Relaxed point defects in Zn2TiO4 (I-42d)

Each is one defect in a periodic cell, named by the atoms that it adds and removes. Nearby atoms may have rearranged, and its site needn't be the most stable one. Unless it was free, the lattice is the bulk crystal's, which may come from another functional.

One interstitial H atom (HO64Ti16Zn32, charge +1), loosely relaxed in r2SCAN:
113
Lattice="7.1278 -7.1278 6.9014 7.1278 7.1278 6.9014 -7.1278 -7.1278 6.9014" pbc="T T T"
O 0.168 -1.505 2.445
Zn 1.778 -2.617 2.584
O 1.517 -3.731 4.164
O -1.528 -3.404 4.178
Zn 2.631 1.772 4.311
O 1.519 0.169 4.458
Ti 0.002 -3.562 5.172
O -3.394 -5.06 5.917
O 3.729 -5.077 5.887
O 3.394 -2.048 5.896
O 3.74 2.045 5.88
Zn -1.77 -6.194 6.048
Zn 5.311 -6.209 6.022
Zn 1.786 -0.937 6.041
Zn 5.352 0.953 6.036
O -0.176 -5.072 6.19
O 0.172 -2.044 6.175
Ti -3.524 -3.551 6.898
Ti 3.565 -3.566 6.9
Ti 3.559 3.56 6.891
O -2.052 -7.29 7.631
O 5.085 -7.296 7.619
O 2.043 -6.957 7.623
O -5.079 -6.949 7.579
O 5.083 -0.17 7.607
O 2.044 0.17 7.624
Zn 7.982 -5.45 7.752
Zn 0.946 -5.344 7.763
Zn -0.913 -1.758 7.757
Zn 6.146 -1.773 7.794
Zn 6.185 5.341 7.765
O 2.049 -3.735 7.907
O -2.044 -3.379 7.904
O 5.095 -3.409 7.897
O 5.073 3.736 7.902
Ti -3.578 -7.106 8.611
Ti 3.564 -7.13 8.624
Ti 3.564 0.002 8.622
O -0.182 -5.614 9.336
O 0.176 -1.518 9.345
O 6.953 1.524 9.349
O 0.167 -8.653 9.352
O 6.946 -5.608 9.357
O 7.287 -1.506 9.353
Zn 1.782 -9.756 9.47
Zn -1.775 -4.502 9.499
Zn 5.33 -4.498 9.501
Zn 1.789 -2.625 9.489
Zn 5.342 2.631 9.482
O -3.751 -8.609 9.631
O 3.384 -8.646 9.634
O 3.731 -5.616 9.632
O -3.446 -5.536 9.563
Zn 8.897 -2.557 9.631
O 3.403 -1.518 9.625
O 3.737 1.516 9.634
Ti 0 -7.13 10.341
Ti 7.122 -7.129 10.368
Ti 0.003 -0.001 10.353
Ti 7.113 0.014 10.361
O 1.514 -10.872 11.063
O -1.519 -10.498 11.067
O 8.632 -3.757 11.093
O 1.517 -3.735 11.067
O -1.513 -3.402 11.071
O 5.606 -3.393 11.079
Zn -2.653 -8.899 11.207
Zn 4.514 -8.915 11.185
Zn 2.628 -5.337 11.209
Zn 4.5 -1.781 11.215
Zn 2.635 1.773 11.208
Zn 9.739 1.781 11.217
O 1.518 -6.963 11.349
O -1.493 -7.327 11.38
O 5.603 -7.307 11.37
O 5.595 -0.159 11.366
O 1.524 0.175 11.357
O 8.641 0.162 11.355
Ti -0.008 -10.726 12.044
Ti 0.005 -3.571 12.08
Ti 7.11 -3.571 12.101
O 3.397 -9.203 12.792
O 3.722 -5.09 12.802
O 3.397 -2.05 12.797
O 10.509 -2.048 12.788
Zn 1.808 -8.012 12.922
Zn 5.333 -6.189 12.943
Zn 1.78 -0.966 12.915
Zn 8.9 -0.94 12.947
O -0.175 -12.236 13.043
O -0.155 -5.091 13.085
O 6.942 -5.089 13.099
O 0.166 -2.052 13.085
O 7.287 -2.045 13.092
O 0.335 -9.332 13.254
Ti 3.559 -3.567 13.803
H 1.232 -10.162 14.178
O 5.069 -7.307 14.521
O 2.05 -6.965 14.53
O 1.871 -10.747 14.747
Zn 8.062 -5.35 14.673
Zn 0.943 -5.342 14.677
Zn 6.179 -1.782 14.673
O 2.048 -3.733 14.816
O 9.172 -3.742 14.801
O 5.072 -3.389 14.816
Ti 3.566 -7.134 15.541
O 6.953 -5.604 16.26
Zn 5.337 -4.505 16.383
O 3.411 -8.677 16.526
O 3.734 -5.618 16.545
Zn 4.516 -8.92 18.129
O 5.608 -7.305 18.25

One interstitial H atom (HO64Ti16Zn32, charge -1), relaxed in r2SCAN:
113
Lattice="7.1278 -7.1278 6.9014 7.1278 7.1278 6.9014 -7.1278 -7.1278 6.9014" pbc="T T T"
O 0.19 -1.494 2.453
Zn 1.785 -2.621 2.6
Ti 0.004 0.005 3.477
O 1.546 -3.752 4.181
O -1.49 -3.377 4.153
Zn 2.631 1.796 4.335
O 1.526 0.185 4.485
Ti 0.018 -3.561 5.167
O -3.359 -5.056 5.849
O 3.823 -5.116 5.921
O 3.402 -2.061 5.907
O 3.753 2.05 5.916
Zn -1.781 -6.188 6.032
Zn 5.34 0.912 6.04
Zn 5.52 -6.27 6.133
Zn 1.799 -0.943 6.051
O -0.175 -5.069 6.173
O 0.185 -2.048 6.181
H 7.12 -7.104 6.896
Ti 3.594 -3.593 6.901
Ti 3.595 3.584 6.902
O 4.863 -7.37 7.633
O -1.944 -7.272 7.639
O 1.948 -6.977 7.644
O -4.865 -6.883 7.625
O 5.077 -0.176 7.631
O 2.054 0.183 7.623
Zn 6.25 5.49 7.688
Zn 0.914 -5.329 7.764
Zn -0.943 -1.789 7.751
Zn 6.199 -1.781 7.767
O 2.057 -3.748 7.886
O -2.06 -3.393 7.896
O 5.114 3.808 7.889
O 5.064 -3.357 7.957
Ti 3.568 0.013 8.637
Ti -3.45 -7.114 8.685
Ti 3.451 -7.131 8.693
O 0.184 -1.519 9.318
O 7.32 -1.512 9.344
O 6.948 1.519 9.348
O 0.175 -8.656 9.37
O -0.168 -5.59 9.368
O 6.944 -5.622 9.358
Zn 8.902 -2.676 9.441
Zn 1.784 -9.772 9.481
Zn -1.778 -4.475 9.482
Zn 5.349 -4.495 9.507
Zn 1.795 -2.625 9.464
Zn 5.359 2.676 9.451
O -3.734 -8.657 9.639
O 3.739 -5.586 9.644
O 3.757 1.541 9.624
O 3.358 -8.659 9.699
O -3.352 -5.59 9.694
O 3.383 -1.492 9.653
Ti 0.003 -7.122 10.352
Ti 7.135 0.002 10.354
O -1.535 -10.476 11.002
O 1.536 -3.761 11.015
O 1.539 -10.859 11.06
O 8.627 -3.744 11.052
O -1.532 -3.39 11.065
O 5.591 -3.366 11.087
Zn -2.648 -8.903 11.22
Zn 4.504 -8.919 11.241
Zn 2.648 -5.339 11.221
Zn 2.626 1.786 11.203
O -1.53 -7.294 11.335
O 1.535 -6.95 11.335
Zn 4.454 -1.766 11.26
O 1.497 0.193 11.349
Zn 9.813 1.774 11.263
O 5.609 -7.306 11.384
O 5.618 -0.184 11.36
O 8.651 0.189 11.362
Ti -0.007 -10.565 12.009
Ti 0.01 -3.667 12.023
Ti 7.122 -3.559 12.069
O 3.381 -9.174 12.821
O 3.735 -5.059 12.805
O 10.496 -2.069 12.752
O 3.316 -2.007 12.819
Zn 1.799 -8.033 12.939
Zn 5.337 -6.176 12.947
Zn 8.92 -0.932 12.937
Zn 1.633 -0.862 13.026
O -0.243 -11.972 13.074
O 0.151 -9.063 13.059
O -0.145 -5.174 13.065
O 6.952 -5.073 13.082
O 0.236 -2.251 13.085
O 7.316 -2.053 13.077
Ti 3.536 -10.712 13.804
Ti 3.546 -3.529 13.801
O 5.081 -7.302 14.52
O 2.06 -6.943 14.53
Zn 0.857 -12.628 14.572
Zn 0.94 -5.339 14.673
Zn 8.075 -5.333 14.655
Zn 6.223 -1.787 14.666
O 2.014 -10.942 14.785
O 9.193 -3.73 14.798
O 5.082 -3.372 14.784
O 2.073 -3.76 14.853
Ti 3.568 -7.136 15.537
O 6.947 -5.599 16.219
Zn 5.334 -4.495 16.364
O 3.376 -8.666 16.521
O 3.749 -5.63 16.552
Ti 7.128 -7.123 17.224
Zn 4.504 -8.907 18.101
O 5.629 -7.311 18.247
